Relaxed structures: R-3 ZnPtF6(01-12) on P42/mnm MgF2(110)

3 cells of ZnPtF6(01-12) on 4 of MgF2(110), with [20-2-1] along [1-11]; the film is strained by +2.4% and −2.9% in the plane and +0.4% along its normal. The learned potential PET-MAD placed the film on the substrate, for up to three pairs of terminations. DFT then relaxed up to 6 Å on each side of the interface, with the rest of the substrate held and the rest of the film rigid, and the same atoms of each slab alone.

The strained slab of R-3 ZnPtF6(01-12) alone (90 F, 15 Pt and 15 Zn atoms), relaxed in r2SCAN+rVV10:
120
Lattice="3.0267 6.4861 0 -9.08 6.4861 0 0 0 32" pbc="T T F"
F -4.09 4.377 6.979
F 0.954 6.538 6.979
F -6.109 8.701 6.979
F -0.894 2.26 8.068
F -2.912 6.584 8.068
F -4.929 10.908 8.067
F 1.355 3.969 8.19
F -5.707 6.13 8.19
F -0.662 8.293 8.19
Pt -4.093 5.159 8.699
Pt 0.952 7.321 8.699
Pt -6.111 9.483 8.699
Zn -0.508 4.003 8.881
Zn -7.57 6.165 8.881
Zn -2.526 8.328 8.881
F -2.465 4.186 9.184
F 2.579 6.349 9.183
F -4.483 8.511 9.183
F -0.255 5.908 9.294
F -7.317 8.07 9.293
F -2.274 10.233 9.294
F -2.073 1.644 10.523
F -4.09 5.968 10.523
F -6.109 10.292 10.523
F 0.063 3.405 10.662
F -6.999 5.567 10.662
F -1.955 7.729 10.662
F 0.414 0.916 11.813
F -3.849 3.47 11.787
F -1.604 5.24 11.813
F 1.196 5.632 11.787
F -5.866 7.794 11.787
F -3.622 9.564 11.813
Pt -0.03 4.257 12.404
Zn -3.578 5.35 12.355
Pt -7.092 6.419 12.403
Zn 1.466 7.512 12.355
Pt -2.047 8.581 12.404
Zn -5.596 9.674 12.355
F -1.258 2.88 12.983
F -5.531 5.42 12.973
F -3.275 7.204 12.983
F -0.486 7.582 12.973
F -7.549 9.745 12.973
F -5.293 11.528 12.983
F -3.035 4.725 14.228
F -0.095 5.073 14.161
F 2.01 6.888 14.228
F -7.157 7.235 14.161
F -5.053 9.05 14.228
F -2.113 9.397 14.161
F -2.657 2.208 15.407
F 0.129 2.598 15.405
F -4.675 6.532 15.407
F -1.889 6.922 15.405
F -6.692 10.857 15.407
F -3.906 11.246 15.405
Pt -1.096 1.211 16.003
Zn 0.417 4.455 16.006
Pt -3.114 5.535 16.003
Zn -6.645 6.617 16.006
Zn -1.601 8.779 16.006
Pt -5.131 9.859 16.003
F -4.342 4.153 16.601
F -1.553 4.531 16.59
F 0.703 6.315 16.601
F -8.615 6.693 16.59
F -6.359 8.477 16.601
F -3.57 8.855 16.59
F -1.161 2.022 17.779
F 0.943 3.836 17.846
F -6.119 5.998 17.846
F -3.179 6.346 17.779
F -1.074 8.16 17.846
F -5.197 10.67 17.779
F -2.955 3.871 19.022
F -0.696 5.643 19.025
F 2.09 6.033 19.022
F -7.759 7.805 19.025
F -4.973 8.195 19.022
F -2.714 9.967 19.025
Pt 0.867 4.65 19.605
Pt -6.195 6.812 19.605
Pt -1.151 8.974 19.605
Zn -0.629 1.395 19.651
Zn -2.647 5.719 19.651
Zn -4.665 10.043 19.651
F -0.352 3.269 20.233
F -7.414 5.431 20.233
F -4.615 5.834 20.204
F -2.37 7.593 20.233
F 0.43 7.996 20.204
F -6.633 10.158 20.204
F -4.273 3.35 21.35
F 0.772 5.513 21.35
F -6.29 7.675 21.35
F -0.101 0.778 21.498
F -2.119 5.102 21.498
F -4.137 9.426 21.498
F 1.098 3.011 22.715
F -5.964 5.173 22.715
F -0.92 7.335 22.715
F -1.739 2.568 22.815
F -3.757 6.892 22.815
F -5.775 11.216 22.815
Zn -3.699 2.756 23.132
Zn 1.345 4.918 23.132
Zn -5.717 7.08 23.132
Pt -0.114 1.604 23.315
Pt -2.132 5.928 23.315
Pt -4.149 10.252 23.315
F -0.518 4.958 23.835
F -7.58 7.12 23.835
F -2.536 9.282 23.835
F -3.317 4.502 23.944
F 1.728 6.664 23.944
F -5.335 8.826 23.944
F -0.131 2.39 25.032
F -2.149 6.715 25.032
F -4.167 11.039 25.032
